Relaxed surfaces of Cs4Pr6OsI13 (C2/m)

Miller indices refer to the conventional cell with roughly a = 14.6 Å, b = 14.1 Å, c = 12.6 Å, beta = 119.9°. A slab's termination, or an adsorbate's site, needn't be the most stable one. Unless it was free, the lattice is the bulk crystal's, which may come from another functional.

A (11-1) slab (16 Cs, 52 I, 4 Os and 24 Pr atoms, net moment 4 μB), relaxed in r2SCAN+rVV10:
96
Lattice="12.8086 0 0 -6.5567 18.955 0 0 0 34.1089" pbc="T T F"
I 7.387 9.25 8.221
I -2.522 18.746 8.28
I 12.232 0.134 8.65
I 6.589 3.385 9.722
I -2.945 12.852 9.732
I 4.987 13.203 9.755
Cs 10.463 3.089 9.874
I 1.696 3.806 9.925
Cs 0.831 12.759 9.979
Pr 2.058 0.624 10.61
Pr 5.492 10.123 10.629
Pr 5.951 0.407 10.701
Pr 9.291 9.846 10.66
I 4.757 6.982 11.051
Cs 4.141 16.784 11.088
I -4.894 16.4 11.182
I 9.823 6.635 11.438
I 0.049 16.135 11.428
Cs 0.987 7.201 11.469
Pr 4.27 3.706 11.948
Pr 7.478 13.193 11.949
I 8.672 0.768 12.544
I 2.829 10.605 12.493
Os 4.152 0.96 12.631
Os 7.335 10.42 12.58
I -0.954 10.277 12.663
I -0.343 1.066 12.851
Pr 7.134 7.659 13.204
Pr -2.546 17.156 13.272
I 6.771 4.424 14.025
I 5.015 14.212 14.012
I -2.966 13.889 14.144
I 1.972 4.738 14.188
Pr 6.227 1.28 14.547
Pr -3.568 10.727 14.531
Pr 5.328 10.972 14.534
Pr 2.313 1.469 14.577
Cs 10.657 4.067 14.645
Cs 0.908 13.568 14.714
I 4.808 7.904 15.442
I 9.346 7.677 15.608
I -0.175 17.201 15.573
I -4.683 17.394 15.669
Cs 4.204 17.658 16.051
Cs 0.923 7.998 16.328
I 2.969 11.281 16.997
I -0.009 1.902 17.055
I 8.563 1.934 17.053
I 4.349 1.961 17.112
I -1.245 11.309 17.056
I 7.327 11.341 17.054
Cs 6.395 5.244 17.781
Cs -3.442 14.54 18.058
I 5.445 14.804 18.439
I 10.781 5.566 18.501
I 0.936 14.997 18.536
I 2.511 5.339 18.667
Cs -0.146 18.63 19.395
Cs 9.47 9.176 19.464
Pr 5.006 11.773 19.532
Pr 1.991 2.271 19.575
Pr 10.887 2.515 19.578
Pr 1.091 11.963 19.562
I 5.346 8.505 19.921
I 3.728 18.309 19.964
I 0.548 8.819 20.084
I -4.253 17.986 20.097
Pr 3.308 15.041 20.837
Pr 0.185 5.584 20.905
I 7.662 12.177 21.258
I 8.273 2.965 21.446
Os -0.016 2.823 21.529
Os 3.166 12.283 21.478
I 4.489 2.638 21.616
I -1.353 12.475 21.565
Pr 12.649 0.05 22.16
Pr 3.048 9.536 22.161
Cs 6.331 6.042 22.64
I 10.304 6.608 22.671
I 0.712 16.063 22.681
I 5.656 15.797 22.927
Cs -3.379 15.414 23.02
I 2.561 6.26 23.058
Pr 10.836 3.397 23.449
Pr 1.367 12.835 23.408
Pr 1.827 3.12 23.48
Pr 5.261 12.618 23.499
Cs 6.488 0.484 24.13
I 5.623 9.437 24.184
Cs -3.145 10.154 24.234
I 2.332 0.04 24.354
I 10.264 0.39 24.376
I 0.73 9.858 24.387
I 7.895 13.109 25.459
I 3.284 13.451 25.829
I -0.068 3.993 25.888

A (11-2) slab (8 Cs, 26 I, 2 Os and 12 Pr atoms, net moment 2 μB), relaxed in r2SCAN+rVV10 with the first 22 atoms held:
48
Lattice="9.9797 0 0 -3.5736 19.0064 0 0 0 29.8729" pbc="T T F"
I 1.103 13.147 12.545
Cs 2.425 3.186 12.665
Pr 8.289 6.775 12.877
Pr 0.886 9.845 12.996
Cs -0.851 16.659 13.727
I 5.815 0.128 13.824
I 8.669 3.575 13.918
I 1.363 6.788 13.979
I 4.094 9.951 14.075
I 7.007 13.347 14.203
Pr 7.287 10.166 14.621
Pr 8.66 0.614 15.252
I 5.366 16.44 15.669
I 1.873 0.829 15.798
I 4.605 3.993 15.894
I 7.279 7.206 15.955
I 0.153 10.653 16.049
Cs 3.245 13.128 16.146
Pr 5.082 0.935 16.877
Pr 7.659 4.006 16.996
Cs 3.543 7.594 17.208
I 1.291 16.64 17.328
I 6.302 8.233 8.226
I -0.637 11.804 8.421
Pr -0.897 8.839 9.636
I -0.403 5.557 10.147
I 2.287 9.004 10.22
I 5.076 12.304 10.382
Cs 7.284 2.606 10.693
Pr 5.508 9.123 11.153
Pr -1.852 12.169 11.281
I 5.324 5.863 11.906
I 6.348 18.861 12.022
Os 8.186 9.514 12.119
Cs 4.269 15.555 12.091
Os 7.761 1.267 17.754
Cs -1.875 14.232 17.782
I 6.026 10.926 17.851
I 0.643 4.918 17.967
Pr 4.246 17.619 18.592
Pr 0.46 1.658 18.72
Cs -1.317 8.174 19.18
I -2.682 17.484 19.491
I 3.681 1.777 19.652
I 6.371 5.224 19.726
Pr 6.865 1.942 20.237
I 3.031 17.984 21.452
I -0.334 2.548 21.647

A (110) slab (12 Cs, 39 I, 3 Os and 18 Pr atoms, net moment 3 μB), relaxed in r2SCAN+rVV10 with the first 24 atoms held:
72
Lattice="9.9797 0 0 -4.4505 11.5537 0 0 0 41.8349" pbc="T T F"
I 0.227 10.673 17.458
I 0.601 0.781 17.629
I -1.749 6.22 17.829
Cs 1.987 4.912 17.931
I 4.166 8.239 17.858
Pr -2.759 9.317 18.089
Cs 6.819 2.626 18.273
I 3.727 1.985 20.665
Pr 0.881 0.485 20.824
Pr 0.009 10.383 20.778
I -0.438 3.675 20.917
I 1.435 7.446 20.922
Os -2.664 9.452 20.917
I 3.217 11.458 20.913
Pr -1.758 6.866 21.011
Pr 4.644 8.521 21.057
I 5.376 5.366 21.17
Cs 2.284 4.724 23.562
Pr -2.568 9.588 23.746
Cs 7.116 2.439 23.904
I 0.872 1.131 24.006
I 0.486 10.665 23.977
I -1.478 6.57 24.206
I 4.426 8.232 24.377
I 0.772 6.995 8.368
I -3.374 8.839 8.352
I 8.92 2.693 8.453
I 4.784 4.517 8.529
Pr -2.213 5.762 8.81
Cs 2.599 1.193 9.138
Cs 2.988 10.45 9.15
Os -2.177 5.828 11.619
Pr 0.491 6.742 11.572
Pr -3.093 8.417 11.554
I -0.225 9.908 11.557
Pr 8.726 3.237 11.671
Pr 5.152 4.89 11.726
I 0.034 0.047 11.757
I 5.878 1.728 11.837
I 1.944 3.829 11.796
I 3.709 7.808 11.769
Cs 2.791 1.06 14.369
Pr -2.111 5.908 14.48
Cs 3.14 10.349 14.708
I 0.921 7.022 14.778
I -3.121 9.005 14.75
I -1.039 2.891 14.895
I 4.893 4.565 15.068
I 4.209 2.786 26.767
I 0.162 4.459 26.939
I 8.182 0.328 27.057
Cs 1.512 8.556 27.127
I -2.207 9.899 27.085
Pr 1.234 1.443 27.355
Cs 6.312 6.29 27.466
I 7.159 3.522 30.039
I 3.225 5.622 29.997
Pr 3.95 2.46 30.109
I -0.911 7.304 30.077
I 0.943 11.096 30.066
Os 1.3 1.523 30.216
Pr 0.376 4.114 30.164
Pr 8.612 0.609 30.263
I 4.878 8.996 30.278
Pr -2.234 10.487 30.281
Cs 6.503 6.157 32.697
Cs 1.664 8.454 32.684
Pr 1.337 1.589 33.025
I 4.319 2.833 33.306
I 0.183 4.658 33.382
I 8.331 0.356 33.467
I -1.953 10.065 33.483

A (110) slab with C added as an adsorbate (1 C, 4 Cs, 13 I, 1 Os and 6 Pr atoms, net moment 1 μB), relaxed in RPBE with the first 14 atoms held:
25
Lattice="10.5453 0 0 -4.8881 12.1701 0 0 0 23.4408" pbc="T T F"
I 9.307 2.99 7.173
I 5.091 4.779 7.184
I 0.547 7.362 7.168
I -3.664 9.156 7.151
Pr 8.092 6.071 7.613
Cs 2.557 1.463 7.745
Cs 3.115 10.695 7.729
I -0.501 10.306 10.437
I 0 0 10.47
I 1.828 4.153 10.473
Os -2.444 6.085 10.47
Pr 0.237 7.091 10.462
I 3.829 8.017 10.468
Pr -3.409 8.689 10.462
I 6.086 1.706 10.139
Pr 9.08 3.088 10.616
Pr 5.448 4.962 10.649
C 7.647 4.584 11.681
Cs 2.631 1.324 13.208
Cs 3.294 10.475 13.403
Pr 7.86 5.529 13.722
I 0.3 7.034 13.751
I 6.873 8.922 13.812
I 4.7 4.849 13.974
I 9.445 2.546 14.101

A (110) slab with O added as an adsorbate (4 Cs, 13 I, 1 O, 1 Os and 6 Pr atoms, net moment 1 μB), relaxed in RPBE with the first 14 atoms held:
25
Lattice="10.5453 0 0 -4.8881 12.1701 0 0 0 23.4408" pbc="T T F"
I 9.307 2.99 7.173
I 5.091 4.779 7.184
I 0.547 7.362 7.168
I -3.664 9.156 7.151
Pr 8.092 6.071 7.613
Cs 2.557 1.463 7.745
Cs 3.115 10.695 7.729
I -0.501 10.306 10.437
I 0 0 10.47
I 1.828 4.153 10.473
Os -2.444 6.085 10.47
Pr 0.237 7.091 10.462
I 3.829 8.017 10.468
Pr -3.409 8.689 10.462
I 6.093 1.678 9.997
Pr 9.025 3.279 10.562
Pr 5.441 4.952 10.574
O 7.353 4.327 11.723
Cs 2.691 1.513 13.223
Pr 8 5.905 13.3
Cs 3.203 10.536 13.302
I 0.448 7.301 13.737
I -3.637 9.084 13.758
I -0.904 2.901 13.904
I 4.806 5.1 13.893

A (110) slab (4 Cs, 13 I, 1 Os and 6 Pr atoms, net moment 1 μB), relaxed in RPBE with the first 14 atoms held:
24
Lattice="10.5453 0 0 -4.8881 12.1701 0 0 0 23.4408" pbc="T T F"
I 9.307 2.99 7.173
I 5.091 4.779 7.184
I 0.547 7.362 7.168
I -3.664 9.156 7.151
Pr 8.092 6.071 7.613
Cs 2.557 1.463 7.745
Cs 3.115 10.695 7.729
I -0.501 10.306 10.437
I 0 0 10.47
I 1.828 4.153 10.473
Os -2.444 6.085 10.47
Pr 0.237 7.091 10.462
I 3.829 8.017 10.468
Pr -3.409 8.689 10.462
I 6.16 1.856 10.493
Pr 9.063 3.478 10.479
Pr 5.424 5.078 10.478
Cs 2.561 1.464 13.199
Cs 3.105 10.722 13.188
Pr -2.439 6.095 13.331
I 9.319 3.004 13.784
I 5.109 4.804 13.772
I 0.555 7.384 13.757
I -3.651 9.185 13.768

A (110) slab with N added as an adsorbate (4 Cs, 13 I, 1 N, 1 Os and 6 Pr atoms, net moment 2 μB), relaxed in RPBE with the first 14 atoms held:
25
Lattice="10.5453 0 0 -4.8881 12.1701 0 0 0 23.4408" pbc="T T F"
I 9.307 2.99 7.173
I 5.091 4.779 7.184
I 0.547 7.362 7.168
I -3.664 9.156 7.151
Pr 8.092 6.071 7.613
Cs 2.557 1.463 7.745
Cs 3.115 10.695 7.729
I -0.501 10.306 10.437
I 0 0 10.47
I 1.828 4.153 10.473
Os -2.444 6.085 10.47
Pr 0.237 7.091 10.462
I 3.829 8.017 10.468
Pr -3.409 8.689 10.462
I 6.044 1.665 9.993
Pr 8.958 3.219 10.615
Pr 5.416 4.88 10.62
N 7.378 4.425 11.687
Cs 2.636 1.437 13.192
Pr 7.97 5.775 13.396
Cs 3.232 10.308 13.474
I 0.475 7.236 13.737
I -3.582 9.077 13.751
I -0.937 2.844 13.984
I 4.768 5.075 13.967

A (010) slab (8 Cs, 26 I, 2 Os and 12 Pr atoms, net moment 2 μB), relaxed in r2SCAN+rVV10:
48
Lattice="12.3665 0 0 -5.2049 12.4932 0 0 0 32.3699" pbc="T T F"
I 6.183 0 8.223
Cs 0 0 9.216
I 2.927 2.398 10.492
I 9.478 2.355 10.547
I -2.316 10.139 10.547
I 4.234 10.096 10.492
Pr 6.212 2.003 10.719
Pr 0.95 10.491 10.719
Os 6.183 0 12.68
Pr 3.442 0.063 12.686
Pr 3.719 12.431 12.686
I 6.145 4.623 12.765
I 1.017 7.87 12.765
I 0 0 12.921
Cs -0.112 3.951 13.077
Cs 7.273 8.542 13.077
Pr 6.267 2 14.721
Pr 0.894 10.493 14.721
I 3.07 2.307 15.033
I 4.092 10.186 15.033
I 9.504 2.037 15.106
I -2.602 6.247 15.087
I -2.342 10.456 15.106
Cs 3.581 6.247 15.535
Cs 0 0 16.835
I 6.183 0 17.283
I 0.511 3.94 17.337
I 6.443 4.21 17.264
I 0.718 8.283 17.264
I 6.651 8.554 17.337
Pr 9.68 4.246 17.649
Pr -2.518 8.247 17.649
Cs 3.693 2.296 19.293
Cs 3.469 10.197 19.293
I 3.581 6.247 19.449
I 9.802 1.623 19.604
I -2.641 10.87 19.604
Os -2.602 6.247 19.69
Pr 0.139 6.184 19.684
Pr 7.023 6.309 19.684
Pr 9.735 4.244 21.651
Pr -2.574 8.249 21.651
I 6.469 3.892 21.823
I 0.692 8.601 21.823
I 0.653 3.849 21.878
I 6.508 8.644 21.878
Cs 3.581 6.247 23.154
I -2.602 6.247 24.147

A (11-1) slab (8 Cs, 26 I, 2 Os and 12 Pr atoms, net moment 1.8 μB), relaxed in r2SCAN+rVV10 with the first 28 atoms held:
48
Lattice="9.964 0 0 -4.0023 12.1503 0 0 0 35.0159" pbc="T T F"
Os 7.742 3.739 12.648
I 4.924 11.522 12.584
I 6.558 8.107 12.712
Pr 0.449 4.447 13.265
I 4.854 0.318 13.958
I 3.649 5.043 14.173
Cs 2.801 8.812 14.533
Pr 7.836 1.675 14.584
Pr 6.837 5.488 14.559
I 0.924 2.195 15.552
I -0.283 6.574 15.595
Cs -2.021 10.547 16.05
I 5.52 7.478 17.043
I 4.212 11.472 16.98
I 6.827 3.484 17.106
Cs 3.097 4.409 18.036
I 4.154 0.611 18.534
I 1.359 8.382 18.491
Pr 7.206 1.131 19.502
Pr 4.203 9.468 19.527
Cs -1.725 6.144 19.553
I -2.573 9.913 19.913
I 0.224 2.488 20.128
Pr 0.626 10.51 20.82
I 4.482 6.85 21.374
Os 3.298 11.217 21.438
I 6.116 3.435 21.502
Pr 5.969 11.925 22.055
I -1.12 4.081 8.314
I 5.755 0.855 9.711
I 4.631 5.386 9.873
Pr 8.582 2.017 10.702
Pr 7.659 5.748 10.715
Cs -1.076 10.753 11.077
I 1.822 2.333 11.164
I 0.612 7.135 11.402
Pr 5.029 3.035 11.954
I 0.394 7.71 22.735
I 3.21 0.472 22.797
Cs 2.342 4.138 22.947
Pr 3.33 9.22 23.35
Pr 6.413 0.84 23.423
Cs 7.22 5.782 24.261
I 6.389 9.618 24.434
I -0.614 2.016 24.461
I 4.88 3.115 25.627
I 2.023 10.817 25.835
Cs 2.491 0.193 26.381
